Relaxed point defects in Ga2S2Sb (P-3)

Each is one defect in a periodic cell, named by the atoms that it adds and removes. Nearby atoms may have rearranged, and its site needn't be the most stable one. Unless it was free, the lattice is the bulk crystal's, which may come from another functional.

One interstitial Ga atom (Ga73S72Sb36, charge +1), loosely relaxed in r2SCAN+rVV10:
181
Lattice="10.7136 6.1855 0 0 12.371 0 0 0 34.8295" pbc="T T T"
Ga 1.408 2.98 1.148
Ga 4.967 3.006 1.145
Ga 10.356 6.056 1.147
Ga 1.452 9.203 1.134
Ga 4.979 9.168 1.146
Ga 10.329 12.218 1.137
Ga 8.539 15.357 1.059
Ga 3.184 6.054 1.158
Ga 6.753 6.074 1.154
Ga 8.559 9.181 1.152
Ga 6.766 12.221 1.156
Ga 3.197 12.261 1.167
S 3.2 1.961 2.241
S 8.552 5.021 2.218
S 3.198 8.122 2.227
S 6.773 8.143 2.228
S 10.338 8.117 2.219
S 6.775 14.316 2.19
S 10.343 14.33 2.152
S 1.392 5.037 2.254
S 4.979 5.048 2.266
S 1.416 11.231 2.279
S 4.973 11.22 2.257
S 8.558 11.23 2.279
Ga 8.8 15.165 4.513
Sb 6.433 6.52 5.71
Sb 2.842 4.556 5.844
Sb 6.479 10.781 5.835
Sb 2.76 8.818 5.957
Sb 9.975 8.806 5.983
Sb 2.842 12.843 5.99
Sb 9.931 12.944 6.195
Sb 6.47 14.848 6.286
Sb 10.117 17.027 6.315
Sb 5.302 8.627 7.334
Sb 1.753 6.63 7.549
Sb 1.671 2.574 7.584
Sb 5.161 4.698 7.56
Sb 8.63 6.796 7.558
Sb 5.199 12.649 7.64
Sb 8.72 10.797 7.66
Sb 1.866 10.839 7.813
Sb 8.856 14.981 7.962
S 0.131 4.051 11.197
S 3.695 4.051 11.199
S 5.486 7.135 11.196
S 1.922 7.157 11.239
S 9.071 7.15 11.237
S 0.128 10.233 11.212
S 3.719 10.235 11.215
S 7.265 10.229 11.211
S 1.922 13.319 11.205
S 5.498 13.346 11.246
S 9.061 13.308 11.233
S 7.272 16.43 11.208
Ga 0.149 1.996 12.305
Ga 1.912 5.08 12.298
Ga 5.479 5.08 12.298
Ga 0.129 8.175 12.313
Ga 3.722 8.177 12.31
Ga 7.262 8.168 12.301
Ga 9.058 11.242 12.308
Ga 1.926 11.259 12.299
Ga 5.495 11.271 12.31
Ga 3.693 14.37 12.305
Ga 7.287 14.375 12.316
Ga 9.059 17.453 12.306
Ga 0.142 1.998 14.743
Ga 1.912 5.085 14.74
Ga 5.485 5.08 14.741
Ga 0.127 8.18 14.748
Ga 3.712 8.18 14.745
Ga 7.267 8.176 14.741
Ga 1.917 11.263 14.741
Ga 5.488 11.274 14.746
Ga 9.058 11.257 14.745
Ga 3.696 14.367 14.744
Ga 7.284 14.372 14.75
Ga 9.057 17.455 14.744
S 0.133 4.055 15.821
S 3.697 4.057 15.814
S 1.918 7.15 15.806
S 5.488 7.14 15.818
S 9.062 7.151 15.801
S 0.128 10.241 15.816
S 3.704 10.241 15.817
S 7.268 10.236 15.816
S 1.917 13.326 15.813
S 5.489 13.341 15.806
S 9.06 13.323 15.813
S 7.272 16.431 15.821
S 0.05 2.054 19.066
S 5.398 5.146 19.068
S 1.832 5.152 19.067
S 0.046 8.239 19.056
S 3.621 8.239 19.066
S 7.188 8.24 19.058
S 1.827 11.332 19.068
S 5.403 11.337 19.066
S 8.97 11.331 19.069
S 3.618 14.425 19.057
S 7.192 14.425 19.066
S 8.975 17.523 19.067
Ga 0.046 4.117 20.141
Ga 3.612 4.111 20.145
Ga 1.831 7.216 20.144
Ga 5.408 7.209 20.146
Ga 8.974 7.217 20.144
Ga 0.041 10.296 20.146
Ga 3.617 10.303 20.14
Ga 7.183 10.297 20.147
Ga 1.837 13.395 20.145
Ga 5.402 13.401 20.145
Ga 8.979 13.395 20.145
Ga 7.188 16.489 20.14
Ga 0.039 4.12 22.573
Ga 3.603 4.111 22.581
Ga 1.823 7.223 22.579
Ga 5.407 7.212 22.581
Ga 8.966 7.223 22.579
Ga 0.032 10.296 22.581
Ga 3.611 10.306 22.571
Ga 7.174 10.297 22.583
Ga 1.837 13.398 22.581
Ga 5.395 13.408 22.581
Ga 8.978 13.398 22.582
Ga 7.181 16.491 22.572
S 1.819 5.162 23.649
S 1.819 11.326 23.649
S 8.961 17.533 23.649
S 0.053 2.059 23.652
S 5.39 5.14 23.651
S 0.041 8.242 23.679
S 3.624 8.245 23.651
S 7.184 8.242 23.678
S 5.389 11.347 23.651
S 8.962 11.326 23.652
S 3.613 14.428 23.679
S 7.194 14.431 23.653
Sb 2.426 4.089 27.218
Sb 6.005 10.281 27.235
Sb 9.572 16.462 27.221
Sb 5.976 6.189 27.264
Sb 2.409 8.238 27.264
Sb 9.546 8.242 27.27
Sb 2.404 12.365 27.258
Sb 9.547 12.37 27.272
Sb 5.974 14.423 27.278
Sb 1.226 2.069 28.876
Sb 4.779 4.128 28.883
Sb 1.24 6.142 28.857
Sb 8.379 6.141 28.855
Sb 4.796 8.262 28.883
Sb 1.214 10.306 28.881
Sb 8.36 10.31 28.896
Sb 4.799 12.326 28.863
Sb 8.37 14.45 28.884
S 6.756 4.021 32.436
S 10.337 16.38 32.433
S 1.406 0.904 32.491
S 3.18 4.008 32.457
S 1.404 7.116 32.502
S 4.969 7.091 32.493
S 8.547 7.114 32.506
S 3.204 10.206 32.456
S 6.755 10.189 32.459
S 10.341 10.19 32.451
S 4.977 13.303 32.508
S 8.54 13.26 32.466
Ga 1.405 2.979 33.543
Ga 4.977 3.003 33.542
Ga 10.331 6.053 33.546
Ga 1.413 9.19 33.534
Ga 4.976 9.167 33.543
Ga 8.551 9.185 33.548
Ga 10.329 12.243 33.538
Ga 8.545 15.349 33.472
Ga 3.183 6.056 33.557
Ga 6.758 6.065 33.552
Ga 6.757 12.24 33.553
Ga 3.19 12.254 33.564

One interstitial Ga atom (Ga73S72Sb36, charge -1), relaxed in r2SCAN+rVV10:
181
Lattice="10.7136 6.1855 0 0 12.371 0 0 0 34.8295" pbc="T T T"
Ga 1.729 2.871 1.215
Ga 3.539 5.944 1.214
Ga 7.098 5.969 1.218
Ga 1.752 9.066 1.199
Ga 5.313 9.061 1.207
Ga 8.899 9.074 1.222
Ga 7.108 12.119 1.214
Ga 3.532 12.152 1.22
Ga 10.666 12.16 1.213
Ga 8.884 15.248 1.199
Ga 5.321 15.261 1.212
Ga 10.678 18.324 1.237
S 1.733 4.936 2.284
S 5.324 4.939 2.317
S 3.53 8.009 2.27
S 7.106 8.041 2.281
S 10.671 8.016 2.308
S 1.757 11.108 2.305
S 5.308 11.116 2.3
S 8.898 11.128 2.317
S 3.536 14.228 2.285
S 7.104 14.19 2.261
S 10.678 14.23 2.279
S 8.874 17.299 2.297
Sb 2.428 12.864 5.554
Sb 6.609 15.331 5.677
Sb 3.085 4.715 5.839
Sb 6.809 10.888 5.842
Sb 10.447 17.447 5.754
Sb 6.686 6.92 5.952
Sb 3.102 8.923 5.973
Sb 10.113 13.112 5.999
Sb 10.115 9.112 6.053
Sb 5.211 13.109 6.866
Sb 1.954 2.621 7.414
Sb 8.894 15.296 7.421
Sb 1.89 6.78 7.473
Sb 9.094 6.869 7.511
Sb 5.405 4.804 7.559
Sb 5.504 8.979 7.562
Sb 1.885 10.949 7.6
Sb 8.953 11.153 7.726
Ga 6.481 14.643 8.744
S 1.652 0.987 11.229
S 3.458 4.085 11.206
S 5.231 7.172 11.22
S 3.442 10.261 11.232
S 7.014 10.276 11.232
S 10.6 10.266 11.224
S 8.806 13.364 11.226
S 10.576 16.455 11.229
S 7.041 4.089 11.259
S 1.652 7.18 11.261
S 8.795 7.185 11.278
S 5.238 13.355 11.255
Ga 3.435 2.026 12.3
Ga 1.674 5.105 12.304
Ga 5.233 5.118 12.307
Ga 3.452 8.209 12.315
Ga 6.998 8.221 12.325
Ga 10.589 8.213 12.323
Ga 1.646 11.295 12.307
Ga 5.217 11.281 12.33
Ga 8.807 11.298 12.301
Ga 7.031 14.393 12.332
Ga 10.58 14.404 12.325
Ga 8.818 5.129 12.357
Ga 3.452 2.02 14.74
Ga 1.679 5.105 14.743
Ga 5.24 5.118 14.745
Ga 3.461 8.209 14.748
Ga 1.666 11.294 14.746
Ga 8.82 11.293 14.742
Ga 8.842 5.119 14.781
Ga 7.021 8.21 14.758
Ga 10.597 8.208 14.754
Ga 5.249 11.28 14.759
Ga 7.03 14.393 14.761
Ga 10.599 14.4 14.758
S 1.672 0.987 15.825
S 3.461 4.075 15.829
S 7.03 4.089 15.827
S 1.674 7.167 15.819
S 5.24 7.174 15.837
S 8.812 7.185 15.844
S 3.455 10.266 15.835
S 7.041 10.268 15.843
S 10.607 10.272 15.831
S 5.238 13.355 15.818
S 8.815 13.355 15.829
S 10.617 16.446 15.864
S 3.485 2.049 19.046
S 7.056 8.234 19.046
S 10.627 14.419 19.047
S 1.699 5.146 19.055
S 5.266 5.139 19.057
S 8.841 5.147 19.055
S 3.489 8.234 19.056
S 10.632 8.233 19.056
S 1.694 11.325 19.057
S 5.27 11.332 19.055
S 8.837 11.324 19.056
S 7.061 14.419 19.055
Ga 1.706 1.016 20.132
Ga 3.481 4.105 20.133
Ga 7.057 4.111 20.127
Ga 1.701 7.209 20.132
Ga 5.277 7.201 20.132
Ga 8.843 7.21 20.132
Ga 3.486 10.297 20.127
Ga 7.052 10.291 20.132
Ga 10.63 10.297 20.128
Ga 5.272 13.396 20.132
Ga 8.849 13.386 20.132
Ga 10.623 16.476 20.132
Ga 1.709 1.015 22.569
Ga 3.476 4.104 22.57
Ga 7.056 4.113 22.562
Ga 1.701 7.214 22.568
Ga 5.28 7.2 22.568
Ga 8.842 7.216 22.568
Ga 3.484 10.3 22.562
Ga 7.047 10.291 22.569
Ga 10.628 10.3 22.562
Ga 5.272 13.401 22.568
Ga 8.851 13.385 22.568
Ga 10.618 16.476 22.569
S 5.261 5.132 23.647
S 1.691 5.155 23.648
S 8.833 5.156 23.646
S 3.499 8.239 23.643
S 10.64 8.238 23.644
S 1.689 11.318 23.646
S 5.261 11.341 23.647
S 8.832 11.318 23.647
S 7.07 14.424 23.645
S 3.485 2.049 23.669
S 7.056 8.236 23.669
S 10.627 14.421 23.668
Sb 2.43 4.106 27.278
Sb 5.977 6.197 27.264
Sb 9.549 8.245 27.302
Sb 2.396 8.255 27.291
Sb 6.002 10.294 27.271
Sb 2.398 12.39 27.274
Sb 9.542 12.387 27.26
Sb 5.964 14.432 27.302
Sb 9.571 16.482 27.274
Sb 1.225 2.069 28.908
Sb 4.806 4.147 28.9
Sb 1.209 6.165 28.886
Sb 8.351 6.159 28.89
Sb 4.794 8.251 28.89
Sb 1.229 10.334 28.899
Sb 8.369 10.329 28.897
Sb 4.782 12.339 28.883
Sb 8.364 14.44 28.896
S 3.517 3.891 32.521
S 1.758 7.002 32.544
S 5.32 6.985 32.529
S 3.533 10.098 32.505
S 7.092 10.074 32.516
S 10.674 10.095 32.508
S 1.747 13.168 32.538
S 8.888 13.171 32.527
S 7.103 16.284 32.5
S 10.662 16.275 32.525
S 8.902 7.007 32.561
S 5.33 13.193 32.555
Ga 1.733 2.87 33.609
Ga 3.54 5.948 33.612
Ga 7.106 5.962 33.614
Ga 1.749 9.071 33.601
Ga 5.307 9.057 33.602
Ga 8.893 9.076 33.618
Ga 3.538 12.149 33.616
Ga 7.111 12.128 33.612
Ga 10.677 12.15 33.609
Ga 8.877 15.244 33.598
Ga 5.324 15.264 33.609
Ga 10.681 18.327 33.634

One interstitial Ga atom (Ga73S72Sb36, charge -3), loosely relaxed in r2SCAN+rVV10:
181
Lattice="10.7136 6.1855 0 0 12.371 0 0 0 34.8295" pbc="T T T"
Ga 8.878 14.865 0.997
Ga 10.498 18.332 1.041
Ga 6.499 6.17 1.314
Ga 8.746 9.035 1.283
Ga 5.288 9.084 1.334
Ga 1.686 2.829 1.402
Ga 1.592 9.051 1.36
Ga 3.368 12.247 1.405
Ga 7.03 12.229 1.37
Ga 10.577 12.264 1.377
Ga 3.488 5.941 1.46
Ga 5.057 15.179 1.747
S 8.622 17.2 1.794
S 10.52 7.942 2.287
S 1.509 11.16 2.31
S 1.6 4.925 2.402
S 3.472 8.092 2.382
S 8.81 11.102 2.372
S 5.189 11.17 2.366
S 7.039 14.2 2.547
S 7.029 8.15 2.565
S 10.684 14.204 2.625
S 5.073 4.9 2.815
S 3.245 14.132 2.771
Sb 9.544 16.77 5.734
Sb 9.559 12.613 5.806
Sb 2.503 4.39 5.944
Sb 2.441 8.528 5.938
Sb 9.557 8.571 5.911
Sb 2.374 12.591 5.881
Sb 5.878 14.774 5.899
Sb 5.952 6.542 5.979
Sb 6.027 10.591 5.966
Sb 8.36 14.715 7.373
Sb 1.253 2.321 7.503
Sb 8.42 6.427 7.462
Sb 1.187 6.452 7.482
Sb 1.123 10.567 7.496
Sb 4.747 12.664 7.511
Sb 4.839 4.462 7.619
Sb 4.792 8.596 7.632
Sb 8.418 10.634 7.569
S 0.031 4.098 11.164
S 3.585 4.09 11.19
S 1.827 7.199 11.193
S 5.393 7.177 11.181
S 8.966 7.2 11.194
S 0.017 10.28 11.192
S 3.597 10.286 11.169
S 7.155 10.277 11.183
S 1.821 13.363 11.181
S 5.396 13.386 11.199
S 8.962 13.368 11.17
S 7.172 16.471 11.166
Ga 8.951 11.309 12.248
Ga 0.039 2.044 12.261
Ga 1.803 5.132 12.264
Ga 5.38 5.118 12.259
Ga 0.023 8.217 12.262
Ga 3.61 8.23 12.261
Ga 7.167 8.219 12.267
Ga 1.81 11.308 12.265
Ga 5.375 11.317 12.264
Ga 3.594 14.403 12.27
Ga 7.183 14.417 12.262
Ga 8.946 17.504 12.264
Ga 0.032 2.043 14.696
Ga 1.805 5.133 14.697
Ga 5.381 5.122 14.694
Ga 0.02 8.219 14.695
Ga 3.604 8.23 14.695
Ga 7.165 8.222 14.7
Ga 1.81 11.312 14.699
Ga 5.377 11.318 14.697
Ga 8.952 11.312 14.686
Ga 3.592 14.406 14.701
Ga 7.176 14.416 14.696
Ga 8.948 17.504 14.697
S 0.025 4.101 15.783
S 3.595 4.098 15.777
S 1.817 7.196 15.771
S 5.385 7.183 15.778
S 8.961 7.195 15.774
S 0.023 10.281 15.775
S 3.6 10.285 15.788
S 7.169 10.285 15.773
S 1.813 13.371 15.784
S 5.39 13.38 15.772
S 8.956 13.369 15.778
S 7.171 16.471 15.789
S 3.539 2.074 19.002
S 1.752 5.169 19.007
S 5.322 5.159 19.011
S 8.892 5.167 19.013
S 3.544 8.255 19.01
S 7.109 8.257 18.994
S 10.687 8.257 19.01
S 1.748 11.343 19.002
S 8.89 11.348 19.012
S 5.322 11.357 19.008
S 7.114 14.442 19.008
S 10.678 14.443 19.003
Ga 1.763 1.03 20.086
Ga 3.536 4.13 20.094
Ga 7.111 4.129 20.093
Ga 1.756 7.231 20.09
Ga 5.335 7.221 20.089
Ga 8.898 7.233 20.088
Ga 3.54 10.318 20.086
Ga 7.105 10.31 20.089
Ga 10.684 10.32 20.088
Ga 5.328 13.418 20.092
Ga 8.9 13.408 20.094
Ga 10.68 16.5 20.093
Ga 1.765 1.029 22.521
Ga 3.529 4.131 22.533
Ga 7.106 4.131 22.529
Ga 1.753 7.234 22.526
Ga 5.336 7.219 22.527
Ga 8.896 7.236 22.524
Ga 3.537 10.321 22.52
Ga 7.101 10.311 22.525
Ga 10.682 10.323 22.522
Ga 5.326 13.423 22.529
Ga 8.9 13.405 22.534
Ga 10.675 16.5 22.531
S 3.535 2.073 23.618
S 1.742 5.178 23.606
S 5.314 5.157 23.61
S 8.885 5.178 23.599
S 3.55 8.258 23.592
S 7.109 8.258 23.622
S 10.697 8.256 23.587
S 1.745 11.341 23.609
S 8.884 11.337 23.602
S 5.314 11.36 23.597
S 7.118 14.442 23.611
S 10.68 14.444 23.621
Sb 9.655 8.408 27.19
Sb 9.667 12.472 27.197
Sb 2.607 4.241 27.27
Sb 6.071 6.329 27.35
Sb 2.543 8.377 27.293
Sb 6.111 10.507 27.347
Sb 2.616 12.533 27.296
Sb 9.718 16.599 27.26
Sb 6.104 14.649 27.487
Sb 1.306 2.223 28.843
Sb 1.313 6.288 28.84
Sb 8.526 6.308 28.844
Sb 4.91 8.434 28.94
Sb 8.547 10.44 28.891
Sb 1.38 10.474 28.883
Sb 8.608 14.533 28.924
Sb 4.923 12.531 29.033
Sb 4.879 4.344 29.08
S 7.446 16.502 31.16
S 9.139 7.344 32.207
S 0.146 10.196 32.39
S 5.29 7.13 32.48
S 8.922 13.192 32.463
Ga 7.337 5.936 32.59
S 7.105 10.234 32.635
S 1.878 13.336 32.581
S 1.847 7.074 32.744
S 3.678 3.977 32.823
S 0.034 4.052 32.79
S 3.576 10.229 32.791
S 5.394 13.454 32.859
Ga 8.725 15.508 32.909
Ga 10.697 18.455 33.439
Ga 5.398 9.097 33.725
Ga 8.881 9.136 33.664
Ga 1.714 9.158 33.749
Ga 1.839 2.953 33.8
Ga 3.691 6.045 33.835
Ga 3.578 12.341 33.809
Ga 7.181 12.306 33.757
Ga 10.675 12.359 33.773
Ga 5.342 15.402 34.211
Ga 7.358 4.495 34.472

One interstitial Ga atom (Ga73S72Sb36, charge -2, atomic moments summing to 0.4 μB), relaxed in r2SCAN+rVV10:
181
Lattice="10.7136 6.1855 0 0 12.371 0 0 0 34.8295" pbc="T T T"
Ga 8.748 9.145 1.177
Ga 1.579 9.212 1.188
Ga 5.191 9.16 1.181
Ga 10.504 12.3 1.201
Ga 1.643 2.992 1.343
Ga 10.447 6.036 1.304
Ga 3.478 6.071 1.309
Ga 7.005 12.337 1.298
Ga 3.37 12.31 1.358
Ga 6.991 5.819 1.492
Ga 8.532 15.563 1.484
Ga 4.964 2.869 1.575
S 6.957 8.071 2.215
S 10.453 14.392 2.211
S 1.586 5.126 2.309
S 3.385 8.188 2.278
S 10.508 8.15 2.294
S 1.576 11.209 2.344
S 5.211 11.216 2.294
S 8.77 11.196 2.307
S 5.078 5.009 2.622
S 6.901 14.263 2.583
S 3.188 1.859 2.691
S 8.855 5.162 2.778
Sb 2.55 4.469 5.941
Sb 6.071 6.566 5.939
Sb 9.601 12.776 5.948
Sb 9.63 8.636 5.974
Sb 2.477 8.677 6.032
Sb 6.118 10.681 5.966
Sb 2.469 12.692 5.993
Sb 6.061 14.877 6.065
Sb 9.736 16.818 6.119
Sb 1.29 6.529 7.531
Sb 1.32 2.438 7.567
Sb 8.429 6.566 7.578
Sb 4.914 8.63 7.577
Sb 8.48 10.714 7.6
Sb 4.876 12.728 7.567
Sb 4.862 4.585 7.653
Sb 8.456 14.767 7.679
Sb 1.385 10.684 7.769
S 3.525 4.062 11.232
S 1.76 7.171 11.25
S 5.327 7.152 11.226
S 7.098 10.249 11.23
S 3.541 10.257 11.219
S 10.68 10.257 11.217
S 1.755 13.338 11.225
S 8.899 13.334 11.236
S 7.11 16.444 11.215
S 10.663 16.434 11.238
S 8.905 7.17 11.26
S 5.333 13.358 11.254
Ga 1.745 5.1 12.313
Ga 5.318 5.092 12.304
Ga 3.548 8.202 12.313
Ga 7.101 8.192 12.318
Ga 10.693 8.204 12.316
Ga 1.747 11.279 12.304
Ga 5.319 11.286 12.316
Ga 8.889 11.275 12.31
Ga 3.53 14.375 12.318
Ga 7.12 14.39 12.315
Ga 10.674 14.374 12.321
Ga 8.884 17.47 12.322
Ga 1.746 5.101 14.745
Ga 5.319 5.095 14.739
Ga 3.543 8.2 14.745
Ga 7.103 8.194 14.748
Ga 10.687 8.202 14.747
Ga 1.748 11.283 14.739
Ga 5.32 11.287 14.746
Ga 8.889 11.279 14.743
Ga 3.531 14.377 14.748
Ga 7.114 14.388 14.746
Ga 10.675 14.377 14.75
Ga 8.887 17.471 14.751
S 3.535 4.068 15.821
S 1.757 7.164 15.818
S 5.324 7.155 15.824
S 8.899 7.166 15.816
S 3.537 10.257 15.828
S 7.106 10.253 15.827
S 10.68 10.258 15.833
S 1.752 13.341 15.827
S 8.894 13.341 15.825
S 5.328 13.351 15.816
S 7.105 16.443 15.835
S 10.678 16.44 15.823
S 1.735 5.098 19.007
S 5.306 5.09 19.01
S 3.53 8.187 19.011
S 7.096 8.19 19
S 10.67 8.186 19.014
S 1.732 11.274 19.004
S 5.308 11.286 19.007
S 8.874 11.28 19.011
S 3.527 14.375 19.001
S 7.1 14.373 19.015
S 10.663 14.376 19.003
S 8.878 17.468 19.009
Ga 3.518 4.061 20.092
Ga 1.739 7.162 20.084
Ga 5.321 7.152 20.088
Ga 8.88 7.158 20.089
Ga 7.09 10.246 20.093
Ga 3.524 10.251 20.085
Ga 10.665 10.25 20.087
Ga 1.75 13.334 20.084
Ga 5.312 13.345 20.091
Ga 8.888 13.338 20.095
Ga 7.096 16.435 20.092
Ga 10.662 16.432 20.095
Ga 3.512 4.059 22.529
Ga 5.325 7.147 22.522
Ga 1.735 7.161 22.517
Ga 8.877 7.157 22.524
Ga 7.086 10.244 22.531
Ga 3.522 10.251 22.518
Ga 10.66 10.25 22.519
Ga 1.755 13.328 22.516
Ga 5.311 13.347 22.528
Ga 8.892 13.333 22.533
Ga 7.092 16.433 22.528
Ga 10.658 16.43 22.534
S 1.723 5.107 23.594
S 5.297 5.086 23.605
S 3.537 8.184 23.575
S 7.096 8.188 23.619
S 10.683 8.179 23.572
S 1.731 11.271 23.607
S 5.297 11.287 23.602
S 8.871 11.268 23.608
S 3.523 14.373 23.614
S 7.105 14.369 23.597
S 10.67 14.374 23.619
S 8.87 17.473 23.607
Sb 2.785 4.152 27.066
Sb 9.901 8.43 27.141
Sb 6.336 6.266 27.197
Sb 2.762 8.344 27.221
Sb 6.386 10.446 27.249
Sb 2.852 12.438 27.242
Sb 9.89 12.455 27.172
Sb 9.984 16.611 27.238
Sb 6.366 14.566 27.38
Sb 1.581 2.169 28.746
Sb 1.598 6.184 28.737
Sb 8.735 6.333 28.792
Sb 5.173 8.346 28.794
Sb 5.05 4.289 28.854
Sb 1.636 10.413 28.87
Sb 8.764 10.422 28.855
Sb 5.179 12.452 28.924
Sb 8.831 14.544 28.869
S 7.457 16.631 30.929
S 9.023 7.302 32.335
S 0.097 10.345 32.351
S 5.271 7.151 32.465
S 8.835 13.336 32.467
Ga 7.224 5.838 32.595
S 1.774 7.152 32.622
S 3.531 10.314 32.608
S 7.061 10.328 32.568
S 10.687 10.278 32.615
Ga 8.661 15.676 32.629
S 1.705 0.988 32.693
S 3.577 4.02 32.694
S 5.269 13.466 32.725
Ga 10.535 6.087 33.644
Ga 5.315 9.199 33.593
Ga 8.84 9.234 33.585
Ga 1.707 9.255 33.599
Ga 10.626 12.371 33.615
Ga 1.754 3.048 33.74
Ga 3.596 6.089 33.692
Ga 7.073 12.409 33.684
Ga 3.502 12.372 33.753
Ga 5.293 3.069 34.009
Ga 7.358 4.276 34.441

One interstitial Sb atom (Ga72S72Sb37, charge +1), loosely relaxed in r2SCAN+rVV10:
181
Lattice="10.7136 6.1855 0 0 12.371 0 0 0 34.8295" pbc="T T T"
Ga 1.534 3.273 1.136
Ga 5.084 3.268 1.136
Ga 3.285 6.345 1.103
Ga 6.873 6.362 1.096
Ga 10.483 6.368 1.102
Ga 1.513 9.469 1.118
Ga 5.105 9.453 1.107
Ga 8.659 9.455 1.104
Ga 6.87 12.509 1.124
Ga 10.459 12.522 1.142
Ga 8.666 15.619 1.117
Ga 3.315 12.54 1.15
S 3.31 2.234 2.238
S 1.53 5.323 2.25
S 5.082 5.348 2.187
S 8.682 5.342 2.166
S 3.311 8.42 2.157
S 6.884 8.407 2.201
S 10.446 8.426 2.182
S 1.52 11.517 2.234
S 5.092 11.496 2.235
S 8.661 11.5 2.219
S 6.878 14.578 2.198
S 10.451 14.594 2.209
Sb 7.196 4.361 4.844
Sb 10.069 16.286 5.496
Sb 6.664 10.269 5.625
Sb 2.657 8.39 5.761
Sb 10.153 12.122 5.837
Sb 3.245 12.553 5.847
Sb 10.654 8.062 5.977
Sb 3.542 4.349 6.117
Sb 6.774 14.766 6.933
Sb 7.172 6.346 7.03
Sb 5.049 8.631 7.359
Sb 8.957 10 7.401
Sb 1.773 6.241 7.502
Sb 5.555 12.175 7.469
Sb 2.258 2.238 7.603
Sb 9.55 14.335 7.59
Sb 2.369 10.503 7.685
Sb 10.139 18.134 7.686
Sb 5.37 4.487 8.358
S 5.308 7.118 11.224
S 8.881 7.131 11.212
S 7.092 10.224 11.209
S 10.68 10.225 11.203
S 1.745 13.299 11.24
S 5.308 13.331 11.233
S 8.88 13.311 11.232
S 10.672 16.409 11.231
S 3.503 4.035 11.288
S 1.741 7.141 11.256
S 3.534 10.217 11.258
S 7.116 16.404 11.278
Ga 1.714 5.079 12.344
Ga 5.31 5.073 12.343
Ga 3.535 8.157 12.338
Ga 7.097 8.165 12.301
Ga 10.669 8.167 12.3
Ga 1.744 11.243 12.335
Ga 8.888 11.239 12.297
Ga 5.322 11.261 12.316
Ga 3.521 14.333 12.344
Ga 7.102 14.328 12.34
Ga 10.662 14.355 12.327
Ga 8.905 17.455 12.334
Ga 7.099 8.165 14.747
Ga 10.67 8.167 14.746
Ga 8.89 11.248 14.743
Ga 1.727 5.077 14.775
Ga 5.315 5.076 14.776
Ga 3.536 8.158 14.772
Ga 1.742 11.252 14.768
Ga 5.321 11.263 14.755
Ga 3.53 14.341 14.776
Ga 7.101 14.339 14.774
Ga 10.667 14.353 14.764
Ga 8.895 17.45 14.769
S 3.522 4.041 15.83
S 1.741 7.14 15.84
S 5.325 7.136 15.843
S 8.885 7.143 15.828
S 3.538 10.227 15.828
S 7.104 10.225 15.82
S 10.663 10.219 15.836
S 1.733 13.317 15.831
S 5.315 13.314 15.849
S 8.889 13.304 15.83
S 7.107 16.409 15.828
S 10.671 16.409 15.844
S 1.754 5.064 19.05
S 5.322 5.054 19.045
S 3.545 8.149 19.048
S 10.688 8.149 19.048
S 7.11 8.152 19.038
S 1.751 11.24 19.046
S 5.326 11.249 19.05
S 8.893 11.239 19.046
S 3.538 14.336 19.038
S 7.117 14.335 19.048
S 10.68 14.337 19.038
S 8.897 17.435 19.05
Ga 3.537 4.022 20.126
Ga 1.753 7.129 20.125
Ga 5.332 7.115 20.126
Ga 8.896 7.13 20.125
Ga 3.541 10.213 20.121
Ga 7.108 10.208 20.127
Ga 10.683 10.213 20.121
Ga 1.761 13.301 20.126
Ga 5.324 13.314 20.124
Ga 8.904 13.3 20.126
Ga 7.112 16.399 20.121
Ga 10.68 16.394 20.126
Ga 3.534 4.02 22.561
Ga 1.753 7.135 22.559
Ga 5.337 7.111 22.561
Ga 8.895 7.134 22.559
Ga 3.54 10.213 22.553
Ga 7.105 10.205 22.562
Ga 10.682 10.213 22.553
Ga 1.766 13.297 22.562
Ga 5.324 13.32 22.559
Ga 8.908 13.296 22.562
Ga 7.111 16.399 22.553
Ga 10.677 16.39 22.561
S 5.319 5.044 23.636
S 1.747 5.072 23.624
S 3.556 8.15 23.628
S 10.698 8.15 23.628
S 1.748 11.229 23.636
S 8.89 11.229 23.637
S 5.318 11.257 23.626
S 7.127 14.336 23.628
S 8.89 17.442 23.625
S 7.11 8.15 23.656
S 3.539 14.336 23.655
S 10.681 14.336 23.655
Sb 2.43 4.115 27.228
Sb 5.978 6.189 27.244
Sb 2.378 8.248 27.245
Sb 9.528 8.247 27.242
Sb 6.01 10.302 27.232
Sb 5.953 14.429 27.248
Sb 9.576 16.482 27.232
Sb 2.409 12.37 27.25
Sb 9.543 12.377 27.255
Sb 1.211 2.079 28.827
Sb 1.221 6.161 28.844
Sb 8.364 6.161 28.842
Sb 4.778 8.264 28.824
Sb 8.348 14.451 28.837
Sb 4.793 4.13 28.857
Sb 1.224 10.314 28.865
Sb 8.37 10.309 28.865
Sb 4.794 12.341 28.851
S 3.301 4.287 32.437
S 6.879 4.286 32.432
S 1.517 7.408 32.449
S 8.674 7.401 32.444
S 3.31 10.486 32.444
S 6.869 10.481 32.416
S 10.463 10.479 32.437
S 10.432 16.665 32.433
S 1.541 1.194 32.466
S 5.093 7.374 32.461
S 5.098 13.585 32.464
S 8.672 13.552 32.482
Ga 1.528 3.265 33.53
Ga 5.092 3.274 33.528
Ga 3.293 6.347 33.51
Ga 6.891 6.349 33.502
Ga 10.456 6.353 33.507
Ga 1.514 9.467 33.517
Ga 5.099 9.452 33.509
Ga 8.661 9.467 33.502
Ga 3.321 12.538 33.543
Ga 6.872 12.524 33.524
Ga 10.469 12.53 33.536
Ga 8.659 15.633 33.518
